Relaxed structures: NiSb on amorphous HfO2

The learned potential PET-MAD made the oxide and the electrode by melting and quenching. DFT then relaxed the atoms toward forces of 0.1 eV/Å.

A periodic stack of oxide and electrode (Hf42Ni31O84Sb30), relaxed in r2SCAN:
187
Lattice="10.5 0 0 0 10.5 0 0 0 27.4563" pbc="T T T"
O 6.638 0.788 0.054
O 5.955 4.725 0.061
O 3.394 3.587 0.161
O 9.354 10.468 0.206
Hf 2.518 1.719 0.315
O 1.267 5.723 0.415
O 8.157 3.273 0.632
Hf 6.196 2.688 0.678
Hf 5.093 10.143 0.651
Hf 5.506 6.785 0.813
O 3.957 8.431 0.91
O 1.159 8.284 0.992
O 6.642 8.676 1.089
O 3.659 6.021 1.166
O 9.468 5.294 1.305
O 4.455 1.546 1.446
O 9.26 8.042 1.463
O 1.882 0.309 1.694
Hf 10.15 3.414 1.686
Hf 10.376 9.834 1.802
O 7.093 6.011 1.927
O 1.715 2.879 1.997
Hf 0.23 6.689 2.079
Hf 3.27 4.325 2.2
O 5.248 3.849 2.274
O 10.06 1.467 2.427
O 6.897 2.058 2.652
O 5.09 10.068 2.727
Hf 7.632 8.012 2.804
O 8.523 9.936 2.906
O 5.277 7.412 3.093
Hf 3.71 8.634 3.143
O 0.614 4.841 3.177
O 1.981 7.353 3.288
Hf 6.897 4.299 3.437
Hf 1.684 1.322 3.519
Hf 5.121 1.502 3.546
O 8.787 3.461 3.695
Hf 8.46 1.2 3.839
O 3.343 2.649 3.832
O 9.244 7.07 3.796
O 3.503 5.269 3.935
O 0.634 9.976 3.878
O 3.333 0.175 4.373
O 7.01 5.814 4.718
O 7.025 8.523 4.664
O 6.593 0.726 4.801
O 5.681 3.388 4.779
O 0.517 2.187 4.871
Hf 0.032 4.09 4.97
Hf 2.328 6.574 5.145
O 3.739 8.111 5.166
Hf 5.522 6.981 5.449
Hf 3.811 3.834 5.542
O 8.976 0.377 5.615
O 0.649 7.513 5.741
O 1.8 4.644 5.766
Hf 8.651 6.854 5.765
Hf 0.166 9.498 5.799
O 9.384 5.106 6.191
Hf 7.213 9.752 6.173
O 4.224 5.702 6.302
Hf 3.578 0.15 6.392
O 3.696 2.079 6.53
O 9.001 8.665 6.683
O 6.83 7.39 6.813
O 1.722 10.105 6.809
O 5.349 9.921 6.906
Sb 5.248 2.541 9.929
Sb 9.812 1.255 10.051
Sb 2.543 1.258 10.341
Sb 1.996 5.15 10.364
Sb 9.191 4.413 10.503
Sb 0.54 8.711 10.498
Sb 4.588 8.375 10.955
Sb 8.105 7.601 11.053
Ni 0.866 3.034 11.169
Sb 7.182 0.913 11.442
Ni 4.739 0.431 11.485
Ni 3.524 3.485 11.529
Sb 5.649 5.028 11.571
Ni 10.404 6.391 11.571
Ni 2.409 7.265 11.667
Ni 2.591 9.715 11.92
Ni 8.983 9.79 11.958
Ni 0.571 0.615 12.189
Ni 9.068 2.429 12.275
Ni 8.15 5.3 12.633
Ni 6.411 9.188 12.551
Ni 2.861 1.589 12.925
Ni 1.746 4.991 12.894
Ni 5.533 2.529 12.956
Ni 0.567 8.543 12.972
Sb 0.727 2.695 13.648
Ni 7.439 0.636 13.949
Sb 4.729 0.27 14.038
Sb 7.002 7.236 13.968
Sb 2.863 7.93 14.02
Sb 3.684 3.975 14.106
Ni 6.016 4.906 14.08
Sb 10.417 6.282 14.054
Ni 1.812 10.349 14.255
Sb 7.83 3.141 14.383
Sb 9.768 10.187 14.384
Ni 5.137 8.455 15.116
Ni 8.313 5.507 15.206
Ni 2.192 5.91 15.358
Ni 3.178 1.785 15.488
Ni 0.706 8.33 15.507
Ni 5.993 1.829 15.728
Ni 8.568 1.289 16.114
Sb 4.988 6.091 16.316
Sb 7.049 9.837 16.279
Sb 0.971 3.501 16.458
Ni 6.558 4.223 16.513
Ni 10.348 5.959 16.604
Ni 4.506 10.39 16.637
Ni 3.355 4.181 16.713
Ni 3.244 7.912 16.705
Ni 9.053 3.642 16.835
Sb 1.938 10.257 16.758
Sb 9.733 8.304 17.55
Sb 4.369 2.185 17.742
Sb 8.108 5.773 17.798
Sb 1.941 6.027 17.955
Sb 10.229 1.433 18.073
Sb 7.269 2.362 18.095
Sb 5.099 8.595 18.343
Sb 2.339 8.692 19.167
O 2.35 0.812 20.64
O 9.879 6.088 20.638
O 6.792 4.504 20.707
O 7.138 7.846 21.072
Hf 7.923 6.082 21.203
Hf 0.929 2.012 21.319
O 5.108 9.989 21.399
O 1.365 3.927 21.506
O 9.599 1.691 21.809
Hf 3.722 0.664 22.071
O 4.216 2.782 22.078
Hf 0.518 5.767 22.212
Hf 5.922 3.951 22.37
Hf 6.492 9.04 22.484
O 8.562 9.709 22.591
O 2.597 5.873 22.709
O 6.573 5.783 22.899
O 9.085 5.82 22.959
O 1.901 1.8 23.092
O 2.651 9.519 23.056
O 7.481 3.035 23.171
Hf 2.715 3.798 23.242
Hf 8.493 1.118 23.335
O 0.685 7.593 23.252
O 6.523 0.513 23.419
O 4.882 7.862 23.562
Hf 2.814 7.601 23.813
O 0.56 4.5 23.965
O 4.587 4.53 23.989
Hf 9.62 8.648 24.003
O 4.121 0.841 24.17
O 7.527 8.087 24.178
Hf 8.764 4.336 24.262
O 0.02 10.47 24.418
Hf 6.197 6.746 24.736
Hf 2.394 0.064 24.828
O 9.384 2.462 24.752
Hf 5.813 0.713 25.333
O 2.616 3.481 25.271
O 7.163 4.945 25.306
O 8.092 0.267 25.395
O 2.151 6.242 25.492
O 2.562 8.702 25.588
O 9.482 8.308 25.913
Hf 4.481 4.317 25.998
Hf 1.042 4.643 26.033
O 9.561 5.052 26.027
Hf 9.931 1.127 26.117
O 5.625 2.639 26.065
O 5.87 9.353 26.127
O 4.658 6.468 26.212
O 1.366 0.774 26.409
O 3.836 0.512 26.658
O 7.163 7.053 26.762
Hf 7.896 9.1 26.803
O 0.37 2.892 27.251
Hf 8 5.261 27.336
Hf 2.498 7.311 27.263

A periodic stack of oxide and electrode (Hf42Ni31O84Sb30), relaxed in r2SCAN:
187
Lattice="10.5 0 0 0 10.5 0 0 0 26.9751" pbc="T T T"
O 5.387 4.017 0.001
Hf 1.074 0.731 0.185
O 0.496 9.299 0.229
O 9.227 0.82 0.531
Hf 4.719 5.968 0.602
O 9.151 7.618 0.593
Hf 7.748 3.995 0.73
O 2.936 7.655 0.659
O 7.237 9.44 0.654
O 6.967 5.808 0.805
O 5.443 1.618 1.132
Hf 3.735 3.112 1.082
Hf 0.825 7.545 1.168
O 9.688 3.652 1.636
O 2.468 10.317 1.586
O 1.798 3.783 1.678
Hf 7.41 7.67 1.661
O 5.363 7.577 1.778
Hf 4.073 9.172 1.891
O 0.685 1.304 2.128
O 4.227 4.905 2.188
Hf 9.207 1.627 2.474
O 7.45 3.028 2.517
O 0.075 6.149 2.48
O 0.481 8.585 2.916
O 3.957 2.529 3.013
O 7.641 0.558 3.172
Hf 5.877 1.695 3.155
O 8.348 8.454 3.181
O 4.929 10.357 3.221
Hf 0.566 4.312 3.318
Hf 1.353 10.302 3.36
O 7.255 5.947 3.603
O 3.057 8.697 3.687
O 2.153 5.6 4.006
O 10.034 0.356 4.203
O 9.607 2.858 4.157
Hf 3.745 4.333 4.16
Hf 9.843 7.245 4.237
O 5.88 3.373 4.476
O 1.899 3.228 4.575
Hf 7.936 4.187 4.585
O 9.702 5.262 4.691
Hf 7.686 9.687 4.781
O 2.497 0.5 4.891
O 4.504 6.137 4.961
Hf 2.732 7.323 5.074
O 6.083 0.871 5.188
Hf 6.476 6.731 5.226
O 5.949 8.748 5.155
Hf 4.336 10.044 5.324
O 0.826 7.658 5.441
O 8.312 7.781 5.527
Hf 9.546 1.544 5.838
Hf 2.469 2.097 6.124
O 7.88 2.707 6.132
O 3.973 3.551 6.134
O 7.029 5.123 6.156
Hf 5.761 2.522 6.332
O 3.556 8.57 6.372
O 8.502 10.498 6.369
O 4.212 1.097 6.753
O 0.676 1.827 6.884
Sb 0.355 6.863 8.658
Sb 10.105 3.959 8.961
Sb 7.321 7.83 9.176
Sb 2.517 3.036 9.52
Sb 9.088 0.589 9.61
Sb 5.845 3.171 9.681
Sb 1.409 9.848 9.691
Ni 9.584 8.599 9.896
Ni 1.547 5.212 10.152
Sb 5.345 0.089 10.345
Ni 9.078 5.988 10.42
Sb 3.374 7.04 10.423
Ni 0.43 1.95 10.742
Ni 4.074 4.615 10.906
Ni 7.234 1.629 11.132
Sb 6.53 5.746 11.057
Ni 0.97 7.623 11.13
Ni 5.574 8.172 11.089
Ni 7.728 9.589 11.161
Sb 9.015 3.475 11.578
Ni 10.398 10.089 11.821
Ni 4.687 2.174 11.944
Ni 2.273 3.288 12.035
Sb 2.368 0.795 12.24
Sb 9.188 7.746 12.317
Ni 2.157 5.84 12.402
Ni 6.061 0.034 12.756
Sb 8.546 0.522 13.325
Ni 7.141 2.647 13.339
Sb 1.98 8.102 13.336
Ni 0.35 1.738 13.353
Sb 3.977 4.648 13.493
Sb 5.852 8.171 13.608
Ni 3.807 9.758 13.689
Sb 0.623 4.209 13.761
Sb 7.693 4.935 14.16
Ni 2.704 2.512 14.405
Sb 5.116 1.47 14.475
Ni 8.087 7.367 14.648
Ni 5.688 3.863 15.04
Ni 1.565 6.226 15.037
Ni 9.203 2.367 15.19
Ni 7.036 10.012 15.153
Ni 5.383 6.338 15.342
Sb 0.877 0.763 15.588
Ni 9.757 5.15 15.633
Ni 1.91 8.887 15.631
Ni 3.359 0.413 15.849
Ni 4.741 8.885 15.822
Ni 3.451 4.679 16.002
Sb 10.181 7.671 16.111
Ni 6.844 2.043 16.253
Ni 7.379 5.461 16.57
Sb 3.327 7.131 16.77
Sb 6.878 7.922 16.889
Sb 8.623 0.461 16.952
Sb 2.77 2.492 17.144
Sb 1.124 4.896 17.313
Sb 5.388 0.301 17.419
Sb 8.757 3.574 17.462
Sb 5.548 4.028 17.532
O 3.607 5.318 20.102
O 1.142 7.266 20.123
O 1.556 0.243 20.207
O 4.222 1.969 20.388
Hf 1.766 5.424 20.54
O 9.12 8.708 20.641
O 1.371 3.384 20.917
Hf 0.757 9.047 20.95
O 7.763 1.385 21.061
O 4.833 7.804 21.12
Hf 2.463 1.66 21.207
O 6.196 3.936 21.343
Hf 5.117 5.819 21.295
Hf 5.874 1.832 21.589
O 9.591 4.939 21.669
Hf 8.216 10.066 21.831
O 6.069 10.263 21.838
O 7.056 6.181 21.992
Hf 9.044 6.992 21.997
O 2.289 9.304 22.348
Hf 4.369 9.302 22.28
O 1.935 5.37 22.53
O 10.133 10.244 22.539
O 0.236 7.765 22.596
O 3.936 0.971 22.709
Hf 7.754 4.256 22.709
Hf 0.556 3.814 22.898
O 7.743 8.386 22.953
O 4.519 5.974 23.132
O 1.644 2.094 23.167
O 6.679 2.523 23.397
O 9.289 3.025 23.637
O 8.827 5.99 23.79
Hf 6.409 7.068 24.004
Hf 0.788 9.209 23.995
O 4.951 8.666 24.055
O 6.657 4.95 24.348
O 3.862 3.552 24.37
Hf 3.123 1.594 24.543
Hf 2.931 5.541 24.477
O 1.171 4.45 24.731
O 2.187 7.478 24.66
Hf 5.735 3.304 25.03
O 9.912 8.21 25.049
O 2.454 10.162 25.09
O 10.378 0.24 25.228
O 5.041 1.334 25.234
O 7.792 0.192 25.282
Hf 9.092 1.871 25.31
O 4.643 6.667 25.614
O 7.394 7.505 25.638
Hf 9.138 6.434 25.705
Hf 3.599 8.473 25.666
O 0.263 2.439 26.26
O 7.341 2.495 26.3
O 9.092 4.473 26.265
Hf 9.009 9.45 26.437
Hf 6.216 0.472 26.645
O 2.735 1.955 26.639
O 2.958 4.887 26.636
O 0.511 6.21 26.662
Hf 0.865 4.251 26.877
O 4.68 9.659 26.931

A periodic stack of oxide and electrode (Hf42Ni31O84Sb30), relaxed in r2SCAN:
187
Lattice="10.5 0 0 0 10.5 0 0 0 26.8263" pbc="T T T"
Hf 3.486 9.45 0.102
Hf 5.873 2.006 0.169
Hf 8.497 9.774 0.278
O 10.068 8.425 0.514
O 2.117 0.575 0.586
Hf 5.975 7.079 0.606
O 1.763 5.663 0.916
O 4.659 0.444 1.057
O 4.359 5.784 1.087
O 2.116 8.278 1.161
O 7.269 0.78 1.278
O 0.09 2.639 1.381
O 7.079 8.664 1.35
O 2.914 3.347 1.503
O 9.825 5.183 1.532
O 7.324 5.756 1.563
O 4.578 8.451 1.79
O 9.618 0 1.925
O 5.582 2.944 1.904
Hf 1.055 4.238 2.321
Hf 2.999 1.262 2.39
Hf 8.714 1.785 2.429
Hf 0.335 8.91 2.509
Hf 3.241 7.063 2.601
Hf 5.995 10.021 2.588
Hf 4.502 4.247 2.898
Hf 8.549 5.671 3.146
O 1.706 10.416 3.132
O 9.301 7.601 3.172
O 1.341 7.305 3.291
O 8.346 3.606 3.437
O 2.66 5.142 3.366
O 5.2 6.052 3.437
O 4.406 0.413 3.6
O 7.528 0.651 3.783
O 10.184 1.911 3.793
O 2.255 2.455 3.829
O 0.061 4.848 4.16
O 5.87 8.945 4.308
O 10.396 9.458 4.555
O 4.691 3.401 4.726
O 3.43 7.409 4.668
O 7.678 6.533 4.82
Hf 0.883 0.693 4.947
Hf 1.63 6.251 5.072
Hf 9.573 3.115 5.249
Hf 5.547 7.022 5.224
Hf 9.16 7.977 5.23
Hf 4.454 10.057 5.556
Hf 7.682 0.54 5.79
Hf 2.837 3.019 5.834
O 2.702 0.55 5.872
O 9.578 1.091 6.016
O 7.703 2.836 6.033
O 0.874 2.694 6.07
O 0.12 7.009 6.092
O 5.728 0.844 6.246
O 2.487 4.904 6.155
O 8.02 9.179 6.269
Hf 5.811 3.51 6.423
O 5.711 5.435 6.394
O 4.861 8.385 6.668
O 4.161 2.897 7.309
Ni 4.702 8.041 8.542
Sb 8.143 1.302 9.144
Sb 6.707 4.169 9.395
Sb 2.553 7.318 9.534
Sb 4.722 10.181 9.738
Sb 1.093 0.33 9.924
Sb 6.673 7.221 9.961
Sb 3.481 3.451 10.08
Ni 4.535 5.77 10.092
Sb 9.475 8.672 10.092
Ni 7.147 9.699 10.067
Sb 10.316 4.031 10.166
Ni 5.951 1.665 10.582
Ni 2.014 5.31 10.892
Ni 3.252 1.151 11.034
Ni 9.964 1.703 11.06
Ni 7.967 2.987 11.21
Ni 8.273 5.458 11.162
Ni 4.241 8.001 11.327
Ni 5.594 3.965 11.593
Ni 1.58 2.958 11.868
Sb 10.468 6.453 12.009
Sb 7.78 0.566 12.085
Ni 10.311 9.851 12.201
Ni 6.302 6.429 12.29
Ni 7.832 8.547 12.318
Sb 2.437 9.565 12.287
Sb 3.916 5.638 12.59
Ni 9.851 3.857 12.722
Sb 4.889 1.855 12.867
Sb 7.423 4.206 13.405
Sb 0.218 1.564 13.524
Ni 1.635 5.052 13.498
Sb 5.49 8.425 13.525
Ni 8.438 6.5 13.656
Ni 2.715 1.198 13.771
Ni 5.117 4.002 14.113
Sb 9.502 8.716 14.315
Ni 1.185 9.835 14.606
Ni 6.195 6.227 14.855
Ni 8.904 2.676 14.999
Sb 10.053 4.903 14.995
Sb 2.033 7.449 15.122
Ni 3.655 5.559 15.152
Ni 7.251 8.661 15.158
Sb 7.213 0.717 15.341
Sb 2.539 3.241 15.338
Ni 4.751 1.904 15.452
Ni 4.514 7.93 15.85
Sb 3.427 10.322 15.978
Ni 9.185 6.988 16.099
Ni 7.875 4.957 16.396
Ni 1.491 5.404 16.44
Sb 5.492 4.27 16.638
Ni 0.453 3.048 16.811
Sb 0.808 0.518 17.033
Sb 6.839 7.287 17.16
Sb 8.508 2.827 17.515
Sb 3.529 6.355 17.627
Sb 5.724 1.237 17.69
Sb 10.07 5.503 18.016
O 0.425 8.107 19.905
Hf 1.042 9.982 20.107
O 2.985 9.905 20.156
O 3.206 4.187 20.465
O 9.505 3.611 20.576
O 4.614 7.701 20.56
O 4.657 1.508 20.778
O 1.15 1.573 20.757
Hf 3.387 6.096 20.915
O 8.165 6.608 20.929
O 6.568 9.182 20.883
O 9.665 10.394 20.909
O 7.783 1.471 21.134
Hf 4.58 9.861 21.301
Hf 2.861 2.486 21.375
O 6.631 4.099 21.452
Hf 9.761 1.936 21.573
Hf 6.348 7.221 21.591
Hf 0.135 7.492 21.733
Hf 8.483 4.793 21.764
Hf 6.136 2.227 21.937
O 1.81 6.439 21.925
Hf 8.052 9.986 22.075
O 1.222 9.152 22.218
O 4.799 5.908 22.303
O 3.11 0.807 22.712
O 6.095 0.323 22.835
O 9.227 8.425 22.922
O 4.333 3.104 22.998
O 1.734 3.227 23.043
O 9.95 5.841 22.986
O 9.369 3.299 23.138
O 4.156 8.97 23.084
O 7.246 5.799 23.322
O 6.727 8.285 23.276
O 8.909 0.818 23.368
Hf 5.539 4.685 23.733
Hf 2.355 9.678 23.761
O 6.756 3.008 23.88
Hf 0.53 4.441 24.136
Hf 8.316 7.224 24.344
Hf 3.147 2.029 24.433
Hf 5.82 9.661 24.571
O 1.458 0.807 24.733
Hf 8.366 2.167 24.766
O 3.957 0.118 25.155
O 4.541 5.37 25.232
O 1.776 5.683 25.197
O 7.806 8.869 25.421
O 6.726 0.779 25.501
O 2.081 8.537 25.455
O 9.796 3.587 25.575
O 9.731 6.333 25.632
O 1.864 3.18 25.665
O 4.381 2.84 25.906
O 7.153 6.257 25.936
O 9.405 0.892 26.137
O 5.061 8.396 26.053
Hf 0.705 1.684 26.507
Hf 3.191 4.639 26.486
Hf 0.992 7.147 26.5
O 7.512 3.22 26.631
Hf 8.535 4.987 26.802
